Relaxed structures: C2/m MnPS3(001) on Fd-3m Si(111)

4 cells of MnPS3(001) on 9 of Si(111), with [100] along [10-1]; the film is strained by −4.4% and −4.4% in the plane and +4.9% along its normal. The learned potential PET-MAD placed the film on the substrate, for up to three pairs of terminations. DFT then relaxed up to 6 Å on each side of the interface, with the rest of the substrate held and the rest of the film rigid, and the same atoms of each slab alone.

The interface (9 H, 24 Mn, 24 P, 72 S and 144 Si atoms), relaxed in r2SCAN+rVV10:
273
Lattice="11.5209 0 0 -5.7604 9.9774 0 0 0 57.6" pbc="T T F"
H 0.012 0.006 6.699
H 3.852 0.006 6.699
H 7.692 0.006 6.699
H -1.909 3.332 6.699
H 1.932 3.332 6.699
H 5.772 3.332 6.699
H -3.829 6.657 6.699
H 0.012 6.657 6.699
H 3.852 6.657 6.699
Si 0.009 0.004 8.193
Si 3.849 0.004 8.193
Si 7.689 0.004 8.193
Si -1.911 3.33 8.193
Si 1.929 3.33 8.193
Si 5.769 3.33 8.193
Si -3.832 6.656 8.193
Si 0.009 6.656 8.193
Si 3.849 6.656 8.193
Si 1.928 1.111 8.949
Si 5.768 1.111 8.949
Si 9.608 1.111 8.949
Si 0.008 4.437 8.949
Si 3.848 4.437 8.949
Si 7.688 4.437 8.949
Si -1.912 7.763 8.949
Si 1.928 7.763 8.949
Si 5.768 7.763 8.949
Si 1.929 1.112 11.298
Si 5.77 1.112 11.298
Si 9.61 1.112 11.298
Si 0.009 4.438 11.298
Si 3.85 4.438 11.298
Si 7.69 4.438 11.298
Si -1.911 7.764 11.298
Si 1.929 7.764 11.298
Si 5.77 7.764 11.298
Si 0.01 2.22 12.078
Si 3.85 2.22 12.078
Si 7.69 2.22 12.078
Si -1.91 5.546 12.078
Si 1.93 5.546 12.078
Si 5.77 5.546 12.078
Si -3.831 8.872 12.078
Si 0.01 8.872 12.078
Si 3.85 8.872 12.078
Si 0 2.217 14.425
Si 3.84 2.217 14.425
Si 7.681 2.217 14.425
Si -1.92 5.543 14.425
Si 1.92 5.543 14.425
Si 5.76 5.543 14.425
Si -3.84 8.869 14.425
Si 0 8.869 14.425
Si 3.84 8.869 14.425
Si 0 0 15.208
Si 3.84 0 15.208
Si 7.681 0 15.208
Si -1.92 3.326 15.208
Si 1.92 3.326 15.208
Si 5.76 3.326 15.208
Si -3.84 6.652 15.208
Si 0 6.652 15.208
Si 3.84 6.652 15.208
Si 0 0 17.56
Si 3.84 0 17.56
Si 7.681 0 17.56
Si -1.92 3.326 17.56
Si 1.92 3.326 17.56
Si 5.76 3.326 17.56
Si -3.84 6.652 17.56
Si 0 6.652 17.56
Si 3.84 6.652 17.56
Si 1.92 1.109 18.344
Si 5.76 1.109 18.344
Si 9.601 1.109 18.344
Si 0 4.434 18.344
Si 3.84 4.434 18.344
Si 7.681 4.434 18.344
Si -1.92 7.76 18.344
Si 1.92 7.76 18.344
Si 5.76 7.76 18.344
Si 1.92 1.109 20.696
Si 5.76 1.109 20.696
Si 9.601 1.109 20.696
Si 0 4.434 20.696
Si 3.84 4.434 20.696
Si 7.681 4.434 20.696
Si -1.92 7.76 20.696
Si 1.92 7.76 20.696
Si 5.76 7.76 20.696
Si 0 2.217 21.48
Si 3.84 2.217 21.48
Si 7.681 2.217 21.48
Si -1.92 5.543 21.48
Si 1.92 5.543 21.48
Si 5.76 5.543 21.48
Si -3.84 8.869 21.48
Si 0 8.869 21.48
Si 3.84 8.869 21.48
Si 0 2.217 23.831
Si 3.84 2.217 23.831
Si 7.681 2.217 23.831
Si -1.92 5.543 23.831
Si 1.92 5.543 23.831
Si 5.76 5.543 23.831
Si -3.84 8.869 23.831
Si 0 8.869 23.831
Si 3.84 8.869 23.831
Si 0 0 24.615
Si 3.84 0 24.615
Si 7.681 0 24.615
Si -1.92 3.326 24.615
Si 1.92 3.326 24.615
Si 5.76 3.326 24.615
Si -3.84 6.652 24.615
Si 0 6.652 24.615
Si 3.84 6.652 24.615
Si 11.517 0.003 26.972
Si 1.913 3.325 26.966
Si 5.75 3.329 26.971
Si 9.595 3.321 26.968
Si 7.678 6.648 26.968
Si -0.001 6.652 26.965
Si 3.843 6.654 26.973
Si -1.924 9.974 26.968
Si 1.912 9.975 26.97
Si 1.922 1.109 27.746
Si 5.751 1.113 27.743
Si 9.59 1.102 27.75
Si -0.009 4.436 27.733
Si 3.826 4.436 27.749
Si 7.674 4.431 27.745
Si -1.925 7.756 27.74
Si 1.921 7.759 27.744
Si 5.766 7.768 27.747
Si 1.931 1.109 30.115
Si 5.756 1.116 30.113
Si 9.595 1.09 30.119
Si -0.002 4.441 30.093
Si 3.822 4.429 30.115
Si 7.683 4.425 30.115
Si -1.933 7.755 30.105
Si 1.925 7.751 30.11
Si 5.751 7.768 30.113
Si 5.753 5.539 30.748
Si -0.004 2.216 30.754
Si 3.842 2.218 30.825
Si 7.685 2.208 30.811
Si -1.921 5.537 30.813
Si 1.908 5.543 30.827
Si -3.851 8.87 30.811
Si -0.001 8.866 30.754
Si 3.831 8.858 30.835
S 2.763 0.563 33.915
S 8.509 0.565 33.894
S -0.14 2.21 33.942
S 5.633 2.211 33.913
S 2.766 3.863 33.907
S 8.531 3.886 33.925
S 5.627 5.549 33.943
S -0.126 5.552 33.926
S -3.006 7.192 33.924
S 2.753 7.188 33.902
S -0.109 8.859 33.941
S 5.66 8.872 33.905
P 0.841 3.882 34.487
P 6.603 3.875 34.491
P -2.044 8.865 34.491
P 3.72 8.868 34.453
Mn 0.842 0.546 35.595
Mn 6.606 0.563 35.594
Mn 3.719 2.211 35.593
Mn 9.473 2.214 35.598
Mn -2.041 5.546 35.602
Mn 3.713 5.543 35.594
Mn 0.844 7.194 35.6
Mn 6.6 7.21 35.598
P 0.844 3.878 36.707
P 6.603 3.879 36.709
P -2.039 8.866 36.71
P 3.723 8.868 36.68
S 1.791 8.869 37.245
S 4.684 0.565 37.264
S 10.446 0.56 37.256
S 1.81 2.204 37.264
S 7.566 2.205 37.271
S -1.09 3.877 37.26
S 4.665 3.876 37.254
S 1.809 5.55 37.271
S 7.565 5.551 37.273
S -1.074 7.196 37.272
S 4.683 7.196 37.257
S -3.974 8.867 37.266
S 0.882 0.51 40.536
S 6.643 0.51 40.536
S 3.763 2.257 40.536
S 9.523 2.257 40.536
S 0.81 3.878 40.545
S 6.571 3.878 40.545
S -1.998 5.499 40.536
S 3.763 5.499 40.536
S 0.882 7.245 40.536
S 6.643 7.245 40.536
S -2.07 8.866 40.545
S 3.69 8.866 40.545
P -1.064 3.878 41.081
P 4.696 3.878 41.081
P -3.944 8.866 41.081
P 1.816 8.866 41.081
Mn 4.699 0.556 42.232
Mn 10.459 0.556 42.232
Mn 1.819 2.21 42.232
Mn 7.579 2.21 42.232
Mn 1.819 5.545 42.232
Mn 7.579 5.545 42.232
Mn -1.062 7.199 42.232
Mn 4.699 7.199 42.232
P -1.059 3.878 43.383
P 4.702 3.878 43.383
P -3.939 8.866 43.383
P 1.821 8.866 43.383
S 2.755 0.51 43.928
S 8.515 0.51 43.928
S -0.125 2.257 43.928
S 5.635 2.257 43.928
S 2.827 3.878 43.919
S 8.588 3.878 43.919
S -0.125 5.499 43.928
S 5.635 5.499 43.928
S -3.005 7.245 43.928
S 2.755 7.245 43.928
S -0.053 8.866 43.919
S 5.707 8.866 43.919
S 4.743 0.51 47.349
S 10.504 0.51 47.349
S 1.863 2.257 47.349
S 7.624 2.257 47.349
S 1.863 5.499 47.349
S 7.624 5.499 47.349
S -1.017 7.245 47.349
S 4.743 7.245 47.349
S -1.089 3.878 47.357
S 4.671 3.878 47.357
S -3.97 8.866 47.357
S 1.791 8.866 47.357
P 2.797 3.878 47.894
P 8.557 3.878 47.894
P -0.083 8.866 47.894
P 5.677 8.866 47.894
Mn 2.799 0.556 49.045
Mn 8.56 0.556 49.045
Mn -0.081 2.21 49.045
Mn 5.68 2.21 49.045
Mn -0.081 5.545 49.045
Mn 5.68 5.545 49.045
Mn -2.961 7.199 49.045
Mn 2.799 7.199 49.045
P 2.802 3.878 50.195
P 8.562 3.878 50.195
P -0.078 8.866 50.195
P 5.682 8.866 50.195
S 0.855 0.51 50.74
S 6.616 0.51 50.74
S 3.736 2.257 50.74
S 9.496 2.257 50.74
S 0.928 3.878 50.732
S 6.688 3.878 50.732
S -2.025 5.499 50.74
S 3.736 5.499 50.74
S 0.855 7.245 50.74
S 6.616 7.245 50.74
S -1.952 8.866 50.732
S 3.808 8.866 50.732

The strained slab of C2/m MnPS3(001) alone (24 Mn, 24 P and 72 S atoms), relaxed in r2SCAN+rVV10:
120
Lattice="11.5209 0 0 -5.7604 9.9774 0 0 0 30.24" pbc="T T F"
S 2.754 7.196 6.65
S 2.755 0.559 6.651
S 8.515 0.559 6.65
S -0.126 2.208 6.651
S 5.635 2.208 6.651
S 2.769 3.878 6.652
S 8.53 3.878 6.652
S -0.126 5.548 6.651
S 5.635 5.549 6.65
S -3.006 7.196 6.65
S -0.111 8.867 6.652
S 5.649 8.867 6.652
P 0.84 3.878 7.215
P 6.6 3.878 7.216
P -2.04 8.866 7.215
P 3.719 8.866 7.215
Mn 0.838 0.555 8.324
Mn 6.599 0.555 8.324
Mn 3.718 2.212 8.324
Mn 9.479 2.212 8.324
Mn -2.042 5.544 8.324
Mn 3.719 5.545 8.324
Mn 0.838 7.201 8.324
Mn 6.599 7.201 8.324
P 0.841 3.878 9.44
P 6.602 3.878 9.44
P -2.04 8.867 9.44
P 3.721 8.867 9.44
S 4.684 0.561 10.003
S 10.445 0.561 10.003
S 1.804 2.206 10.003
S 7.565 2.206 10.003
S -1.092 3.878 9.996
S 4.669 3.879 9.996
S 1.805 5.55 10.003
S 7.565 5.551 10.003
S -1.076 7.195 10.003
S 4.685 7.195 10.004
S -3.973 8.867 9.997
S 1.789 8.867 9.997
S 0.884 0.51 13.424
S 6.644 0.51 13.424
S 3.764 2.257 13.424
S 9.524 2.257 13.424
S 0.811 3.878 13.433
S 6.572 3.878 13.433
S -1.997 5.499 13.424
S 3.764 5.499 13.424
S 0.884 7.246 13.424
S 6.644 7.246 13.424
S -2.069 8.867 13.433
S 3.692 8.867 13.433
P -1.063 3.878 13.969
P 4.698 3.878 13.969
P -3.943 8.867 13.969
P 1.817 8.867 13.969
Mn 4.7 0.556 15.12
Mn 10.46 0.556 15.12
Mn 1.82 2.211 15.12
Mn 7.58 2.211 15.12
Mn 1.82 5.545 15.12
Mn 7.58 5.545 15.12
Mn -1.06 7.199 15.12
Mn 4.7 7.199 15.12
P -1.058 3.878 16.271
P 4.703 3.878 16.271
P -3.938 8.867 16.271
P 1.823 8.867 16.271
S 2.756 0.51 16.816
S 8.517 0.51 16.816
S -0.124 2.257 16.816
S 5.636 2.257 16.816
S 2.828 3.878 16.807
S 8.589 3.878 16.807
S -0.124 5.499 16.816
S 5.636 5.499 16.816
S -3.004 7.246 16.816
S 2.756 7.246 16.816
S -0.052 8.867 16.807
S 5.709 8.867 16.807
S 4.745 0.51 20.237
S 10.505 0.51 20.237
S 1.864 2.257 20.237
S 7.625 2.257 20.237
S -1.088 3.878 20.246
S 4.672 3.878 20.246
S 1.864 5.499 20.237
S 7.625 5.499 20.237
S -1.016 7.246 20.237
S 4.745 7.246 20.237
S -3.968 8.867 20.246
S 1.792 8.867 20.246
P 2.798 3.878 20.782
P 8.558 3.878 20.782
P -0.082 8.867 20.782
P 5.678 8.867 20.782
Mn 2.801 0.556 21.933
Mn 8.561 0.556 21.933
Mn -0.08 2.211 21.933
Mn 5.681 2.211 21.933
Mn -0.08 5.545 21.933
Mn 5.681 5.545 21.933
Mn -2.96 7.199 21.933
Mn 2.801 7.199 21.933
P 2.803 3.878 23.083
P 8.564 3.878 23.083
P -0.077 8.867 23.083
P 5.683 8.867 23.083
S 0.857 0.51 23.629
S 6.617 0.51 23.629
S 3.737 2.257 23.629
S 9.497 2.257 23.629
S 0.929 3.878 23.62
S 6.689 3.878 23.62
S -2.024 5.499 23.629
S 3.737 5.499 23.629
S 0.857 7.246 23.629
S 6.617 7.246 23.629
S -1.951 8.867 23.62
S 3.809 8.867 23.62
